Relaxed surfaces of Nb4Hf3Ba2Sr2O15 (P4/mbm)

Miller indices refer to the conventional cell with roughly a = 5.9 Å, c = 20.6 Å. A slab's termination, or an adsorbate's site, needn't be the most stable one. Unless it was free, the lattice is the bulk crystal's, which may come from another functional.

A (001) slab (4 Ba, 6 Hf, 8 Nb, 30 O and 4 Sr atoms), relaxed in r2SCAN with the first 24 atoms held:
52
Lattice="5.8659 0 0 0 5.8659 0 0 0 34.4609" pbc="T T F"
O 1.471 1.462 12.135
O 4.404 1.471 12.135
O 1.462 4.395 12.135
O 4.395 4.404 12.135
O 0 0 14.172
Ba 2.933 0 14.171
Ba 0 2.933 14.171
O 2.933 2.933 14.172
Hf 0 0 16.265
O 4.206 1.273 16.296
O 1.273 1.66 16.296
Hf 2.933 2.933 16.265
O 4.593 4.206 16.296
O 1.66 4.593 16.296
O 0 0 18.316
Sr 2.933 0 18.313
Sr 0 2.933 18.313
O 2.933 2.933 18.316
Hf 0 0 20.366
O 1.748 1.185 20.366
O 4.681 1.748 20.366
Hf 2.933 2.933 20.366
O 1.185 4.118 20.366
O 4.118 4.681 20.366
O 1.467 1.466 7.933
O 4.4 1.467 7.933
O 1.466 4.399 7.933
O 4.399 4.4 7.933
Nb 0 0 8.026
Nb 2.933 2.933 8.026
O 2.933 0 10.049
Nb 1.467 1.466 9.994
Nb 4.4 1.467 9.994
O 0 2.933 10.049
Nb 1.466 4.399 9.994
Nb 4.399 4.4 9.994
Nb 0 0 12.062
Nb 2.933 2.933 12.062
O 0 0 22.416
Sr 2.933 0 22.389
Sr 0 2.933 22.389
O 2.933 2.933 22.416
Hf 0 0 24.501
O 4.143 1.21 24.452
O 1.21 1.723 24.452
Hf 2.933 2.933 24.501
O 4.655 4.143 24.452
O 1.723 4.655 24.452
O 0 0 26.544
Ba 2.933 0 26.479
Ba 0 2.933 26.479
O 2.933 2.933 26.544

A (110) slab (12 Ba, 18 Hf, 24 Nb, 90 O and 12 Sr atoms), relaxed in r2SCAN with the first 52 atoms held:
156
Lattice="8.2957 0 0 0 20.6962 0 0 0 26.5672" pbc="T T F"
Nb 0.001 0 12.048
O 2.074 0 12.048
Nb 4.147 0 12.048
O 6.222 0 12.048
O 0.006 2.118 12.048
O 4.142 2.118 12.048
Ba 2.074 4.153 12.048
Ba 6.222 4.153 12.048
O 4.421 6.278 12.048
O 8.023 6.278 12.048
Sr 2.074 8.295 12.048
Sr 6.222 8.295 12.048
O 0.398 10.348 12.048
O 3.75 10.348 12.048
Sr 2.074 12.401 12.048
Sr 6.222 12.401 12.048
O 4.421 14.418 12.048
O 8.023 14.418 12.048
Ba 2.074 16.543 12.048
Ba 6.222 16.543 12.048
O 0.006 18.579 12.048
O 4.142 18.579 12.048
O 6.222 10.348 13.724
O 2.074 6.278 13.849
O 2.074 14.418 13.849
Nb 2.074 0 14.122
Nb 6.222 0 14.121
Nb 0 2.034 14.122
Nb 4.148 2.034 14.122
O 2.074 2.118 14.128
O 6.222 2.118 14.116
O 0 4.154 14.122
O 4.148 4.154 14.122
Hf 0 6.247 14.122
Hf 4.148 6.247 14.122
O 0 8.298 14.122
O 4.148 8.298 14.122
Hf 0 10.348 14.122
Hf 4.148 10.348 14.122
O 0 12.398 14.122
O 4.148 12.398 14.122
Hf 0 14.449 14.122
Hf 4.148 14.449 14.122
O 0 16.542 14.122
O 4.148 16.542 14.122
O 2.074 18.579 14.128
O 6.222 18.579 14.116
Nb 0 18.662 14.122
Nb 4.148 18.662 14.122
O 6.222 6.278 14.395
O 6.222 14.418 14.395
O 2.074 10.348 14.519
O 2.074 0 7.815
O 6.222 0 7.826
Nb 4.149 0 7.942
Nb 8.294 0 7.942
O 4.177 2.117 7.893
O 8.267 2.117 7.893
O 0.348 6.28 7.933
O 3.799 6.28 7.933
O 0.348 14.417 7.933
O 3.799 14.417 7.933
O 4.177 18.58 7.893
O 8.267 18.58 7.893
Ba 6.222 4.022 8.002
Ba 2.074 4.17 7.961
O 4.598 10.348 7.994
O 7.846 10.348 7.994
Ba 2.074 16.527 7.961
Ba 6.222 16.675 8.002
Sr 2.074 8.09 8.205
Sr 6.222 8.48 8.208
Sr 6.222 12.217 8.208
Sr 2.074 12.606 8.205
O 2.074 10.348 9.589
O 6.222 6.22 9.667
O 6.222 14.477 9.667
Nb 2.074 0 9.875
Nb 6.222 0 9.884
Nb 0.008 2 9.893
Nb 4.14 2 9.893
O 0 4.131 9.911
O 4.148 4.131 9.911
Hf 4.158 6.216 9.924
Hf 8.286 6.216 9.924
Hf 4.158 14.481 9.924
Hf 8.286 14.481 9.924
O 0 16.565 9.911
O 4.148 16.565 9.911
Nb 0.008 18.697 9.893
Nb 4.14 18.697 9.893
O 2.074 2.117 9.976
O 6.222 2.119 9.984
O 4.171 8.286 10
O 8.273 8.286 10
Hf 0.02 10.348 9.963
Hf 4.128 10.348 9.963
O 4.171 12.41 10
O 8.273 12.41 10
O 2.074 18.58 9.976
O 6.222 18.577 9.984
O 2.074 6.302 10.253
O 2.074 14.394 10.253
O 6.222 10.348 10.374
Ba 6.222 4.156 16.244
O 0.242 6.238 16.201
O 3.906 6.238 16.201
O 4.554 10.348 16.175
O 7.89 10.348 16.175
O 0.242 14.459 16.201
O 3.906 14.459 16.201
Ba 6.222 16.54 16.244
Nb 0 0 16.33
O 2.074 0 16.278
Nb 4.148 0 16.33
O 6.222 0 16.276
O 4.153 2.113 16.267
O 8.291 2.113 16.267
Ba 2.074 4.124 16.253
Sr 2.074 8.308 16.295
Sr 6.222 8.252 16.292
Sr 2.074 12.388 16.295
Sr 6.222 12.445 16.292
Ba 2.074 16.572 16.253
O 4.153 18.584 16.267
O 8.291 18.584 16.267
O 2.074 10.348 17.872
O 6.222 6.258 18.042
O 6.222 14.438 18.042
Hf 0.037 6.233 18.142
Hf 4.111 6.233 18.142
O 0.02 8.287 18.096
O 4.128 8.287 18.096
Hf 4.208 10.348 18.091
Hf 8.236 10.348 18.091
O 0.02 12.409 18.096
O 4.128 12.409 18.096
Hf 0.037 14.463 18.142
Hf 4.111 14.463 18.142
Nb 4.151 2.078 18.247
Nb 8.292 2.078 18.247
O 4.164 4.137 18.161
O 8.28 4.137 18.161
O 4.164 16.559 18.161
O 8.28 16.559 18.161
Nb 4.151 18.618 18.247
Nb 8.292 18.618 18.247
Nb 2.074 0 18.299
Nb 6.222 0 18.297
O 2.074 6.208 18.403
O 2.074 14.488 18.403
O 2.074 2.089 18.53
O 6.222 10.348 18.459
O 2.074 18.607 18.53
O 6.222 2.079 18.552
O 6.222 18.617 18.552
